Relaxed crystal structures

Bi2Cd3I12 (P-31m), relaxed in r2SCAN:
{"group": "P-31m", "cell": {"a": 7.522, "c": 14.483}, "sites": [["Cd", "1a", 0, 0, 0], ["Cd", "2c", "1/3", "2/3", 0], ["Bi", "2d", "1/3", "2/3", 0.5], ["I", "6k", 0.3331, 0, 0.1169], ["I", "6k", 0.3379, 0, 0.6265]]}

Bi2MgCd2Br12 (P-31m), relaxed in r2SCAN:
{"group": "P-31m", "cell": {"a": 6.998, "c": 13.237}, "sites": [["Mg", "1a", 0, 0, 0], ["Cd", "2c", "1/3", "2/3", 0], ["Bi", "2d", "1/3", "2/3", 0.5], ["Br", "6k", 0.3229, 0, 0.1138], ["Br", "6k", 0.338, 0, 0.6282]]}

Bi2MgCdZnBr12 (P312), relaxed in r2SCAN:
{"group": "P312", "cell": {"a": 6.895, "c": 13.282}, "sites": [["Cd", "1a", 0, 0, 0], ["Mg", "1c", "1/3", "2/3", 0], ["Zn", "1e", "2/3", "1/3", 0], ["Bi", "1d", "1/3", "2/3", 0.5], ["Bi", "1f", "2/3", "1/3", 0.5], ["Br", "6l", 0.3496, 0.0064, 0.1106], ["Br", "6l", 0.3334, 0, 0.629]]}

Bi2MgCdZnI12 (P312), relaxed in r2SCAN:
{"group": "P312", "cell": {"a": 7.405, "c": 14.493}, "sites": [["Cd", "1a", 0, 0, 0], ["Mg", "1c", "1/3", "2/3", 0], ["Zn", "1e", "2/3", "1/3", 0], ["Bi", "1d", "1/3", "2/3", 0.5], ["Bi", "1f", "2/3", "1/3", 0.5], ["I", "6l", 0.3468, 0.0073, 0.1127], ["I", "6l", 0.3338, -0.0001, 0.6279]]}

NaYBi2MgI12 (P312), relaxed in r2SCAN:
{"group": "P312", "cell": {"a": 7.643, "c": 14.572}, "sites": [["Na", "1a", 0, 0, 0], ["Mg", "1c", "1/3", "2/3", 0], ["Bi", "1e", "2/3", "1/3", 0], ["Bi", "1d", "1/3", "2/3", 0.5], ["Y", "1f", "2/3", "1/3", 0.5], ["I", "6l", 0.3433, -0.0148, 0.1192], ["I", "6l", 0.3481, 0.0057, 0.6216]]}

Bi2MgCd2I3Br9 (P31m), relaxed in HSEsol:
{"group": "P31m", "cell": {"a": 7.021, "c": 13.447}, "sites": [["Mg", "1a", 0, 0, -0.0015], ["Cd", "2b", "1/3", "2/3", -0.0012], ["Bi", "2b", "1/3", "2/3", 0.4856], ["Br", "3c", 0.3242, 0, 0.1068], ["Br", "3c", 0.6758, 0, 0.8892], ["Br", "3c", 0.6612, 0, 0.3622], ["I", "3c", 0.3282, 0, 0.6262]]}

CaBi2MgCdI2Br10 (C2), relaxed in r2SCAN:
{"group": "C2", "cell": {"a": 7.112, "b": 12.422, "c": 13.63, "beta": 91.11}, "sites": [["Ca", "2a", 0, -0.0006, 0], ["Mg", "2a", 0, 0.3328, 0], ["Cd", "2a", 0, 0.6657, 0], ["Bi", "2b", 0, 0.3328, 0.5], ["Bi", "2b", 0, 0.6699, 0.5], ["Br", "4c", 0.1707, 0.1771, 0.1107], ["Br", "4c", 0.1862, 0.8268, 0.1105], ["Br", "4c", 0.6545, 0.994, 0.1105], ["Br", "4c", 0.1776, 0.1714, 0.6239], ["Br", "4c", 0.1777, 0.8312, 0.624], ["I", "4c", 0.1774, 0.5014, 0.637]]}
